Relaxed point defects in GaAs (P63mc)

Each is one defect in a periodic cell, named by the atoms that it adds and removes. Nearby atoms may have rearranged, and its site needn't be the most stable one. Unless it was free, the lattice is the bulk crystal's, which may come from another functional.

Ge in place of one As atom (As47Ga48Ge, charge -1), relaxed in r2SCAN:
96
Lattice="0 0 13.1714 11.9824 6.9181 0 0 13.8361 0" pbc="T T T"
Ga 1.984 5.761 0.008
Ga 5.989 5.761 0.007
Ga 9.983 5.778 0.007
Ga 0 9.229 0.007
Ga 3.995 9.221 0.003
Ga 8 9.215 0.007
Ga 11.98 9.224 0.046
Ga 2.002 12.696 0.008
Ga 5.997 12.679 0.007
Ga 10 12.68 0.01
Ga 3.984 16.131 0.009
Ga 7.989 16.142 0.003
Ge 0.003 2.308 2.457
As 1.987 5.777 2.469
As 5.986 5.762 2.469
As 9.974 5.772 2.468
As 3.998 9.223 2.465
As 7.985 9.211 2.469
As 2.014 12.687 2.468
As 5.99 12.68 2.468
As 9.994 12.697 2.471
As 3.999 16.126 2.47
As 7.988 16.147 2.465
As 11.98 16.144 2.47
Ga 1.948 1.175 3.28
Ga 3.974 4.603 3.28
Ga 7.986 4.611 3.29
Ga 1.996 8.072 3.289
Ga 5.985 8.07 3.291
Ga 10.024 8.098 3.279
Ga 3.987 11.523 3.291
Ga 7.991 11.523 3.278
Ga 11.974 11.48 3.273
Ga 5.99 14.99 3.288
Ga 9.973 14.991 3.291
Ga 11.979 18.46 3.274
As 11.981 18.453 5.748
As 3.987 4.607 5.753
As 7.983 4.611 5.759
As 1.993 8.072 5.758
As 5.989 8.069 5.759
As 9.977 8.064 5.757
As 3.996 11.526 5.76
As 7.99 11.528 5.75
As 11.978 11.541 5.753
As 2.003 14.982 5.759
As 5.992 14.987 5.757
As 9.984 14.99 5.759
Ga 0.002 2.309 6.575
Ga 1.992 5.761 6.589
Ga 5.985 5.762 6.587
Ga 9.986 5.769 6.589
Ga 0.001 9.233 6.587
Ga 3.995 9.222 6.592
Ga 7.996 9.221 6.588
Ga 2.002 12.687 6.589
Ga 5.999 12.681 6.587
Ga 9.992 12.681 6.591
Ga 3.993 16.137 6.59
Ga 7.991 16.142 6.591
As 0.001 2.305 9.044
As 7.984 9.227 9.049
As 3.998 2.309 9.051
As 2.001 5.766 9.05
As 5.99 5.765 9.054
As 0 9.227 9.054
As 3.996 9.224 9.057
As 1.998 12.679 9.05
As 5.991 12.685 9.054
As 9.982 12.685 9.053
As 7.989 16.142 9.055
As 9.987 19.599 9.05
Ga 3.988 4.61 9.891
Ga 7.983 4.612 9.883
Ga 1.991 8.069 9.883
Ga 5.988 8.07 9.886
Ga 9.975 8.07 9.877
Ga 3.988 11.53 9.886
Ga 7.982 11.529 9.888
Ga 11.977 11.531 9.879
Ga 1.995 14.985 9.878
Ga 5.985 14.989 9.886
Ga 9.98 14.988 9.885
Ga 11.977 18.449 9.89
As 1.985 1.156 12.326
As 7.985 4.611 12.342
As 1.992 8.07 12.343
As 5.99 8.067 12.346
As 9.99 8.074 12.324
As 3.993 11.528 12.346
As 7.992 11.527 12.347
As 11.978 11.522 12.326
As 5.988 14.986 12.346
As 9.984 14.988 12.344
As 11.981 18.452 12.349
As 3.987 4.607 12.351

Ge in place of one As atom (As47Ga48Ge, atomic moments summing to 0.7 μB), relaxed in r2SCAN:
96
Lattice="0 0 13.1714 11.9824 6.9181 0 0 13.8361 0" pbc="T T T"
Ga 1.981 5.76 0.005
Ga 5.985 5.762 0.003
Ga 9.974 5.776 0.004
Ga 3.989 9.223 0
Ga 7.994 9.211 0.003
Ga 11.974 9.221 0.038
Ga 1.994 12.694 0.005
Ga 5.991 12.681 0.003
Ga 9.993 12.674 0.004
Ga 3.981 16.132 0.008
Ga 7.986 16.136 0.001
Ga 11.979 16.146 0.004
Ge 11.977 9.221 2.446
As 1.992 5.775 2.464
As 5.994 5.764 2.462
As 9.971 5.772 2.462
As 0.002 9.226 2.464
As 3.993 9.231 2.459
As 7.986 9.206 2.462
As 2.003 12.691 2.463
As 5.996 12.682 2.463
As 9.998 12.683 2.463
As 3.996 16.13 2.466
As 7.991 16.136 2.459
Ga 1.968 1.182 3.293
Ga 0.018 4.571 3.29
Ga 3.99 4.61 3.278
Ga 2.002 8.075 3.291
Ga 5.989 8.074 3.29
Ga 10.032 8.096 3.285
Ga 3.996 11.535 3.294
Ga 7.999 11.517 3.28
Ga 5.997 14.99 3.291
Ga 9.988 14.988 3.294
Ga 7.993 18.442 3.29
Ga 11.977 18.461 3.278
As 3.99 4.609 5.744
As 7.988 11.526 5.745
As 11.978 18.451 5.744
As 0 4.623 5.753
As 1.993 8.07 5.752
As 5.985 8.071 5.752
As 9.976 8.063 5.756
As 3.994 11.53 5.755
As 2.004 14.985 5.756
As 5.99 14.987 5.752
As 9.986 14.988 5.754
As 7.982 18.443 5.752
Ga 3.99 2.305 6.589
Ga 1.995 5.76 6.59
Ga 5.984 5.763 6.584
Ga 9.98 5.765 6.588
Ga -0.001 9.23 6.587
Ga 3.99 9.222 6.589
Ga 7.989 9.217 6.584
Ga 11.975 9.223 6.579
Ga 1.992 12.682 6.588
Ga 5.994 12.681 6.587
Ga 9.983 12.679 6.59
Ga 7.986 16.139 6.59
As 0.001 2.305 9.04
As 4.003 2.31 9.047
As 2.008 5.768 9.046
As 5.992 5.765 9.047
As 0.003 9.227 9.049
As 7.986 9.227 9.04
As 1.998 12.679 9.043
As 5.995 12.684 9.049
As 9.986 12.685 9.046
As 7.993 16.142 9.05
As 9.989 19.598 9.045
As 3.999 9.227 9.05
Ga 0.005 4.616 9.871
Ga 3.995 4.612 9.89
Ga 7.988 4.613 9.88
Ga 1.997 8.073 9.88
Ga 5.993 8.071 9.881
Ga 9.979 8.071 9.871
Ga -0.001 11.533 9.887
Ga 3.994 11.534 9.883
Ga 7.99 11.528 9.885
Ga 2.002 14.988 9.872
Ga 5.993 14.989 9.882
Ga 9.988 14.989 9.882
As 1.987 1.156 12.32
As 3.986 4.608 12.348
As 1.99 8.07 12.338
As 5.986 8.069 12.34
As 9.988 8.073 12.318
As 3.991 11.531 12.342
As 7.988 11.525 12.343
As 11.979 11.522 12.318
As 5.986 14.987 12.34
As 9.986 14.984 12.341
As 7.983 18.443 12.337
As 11.977 18.453 12.345
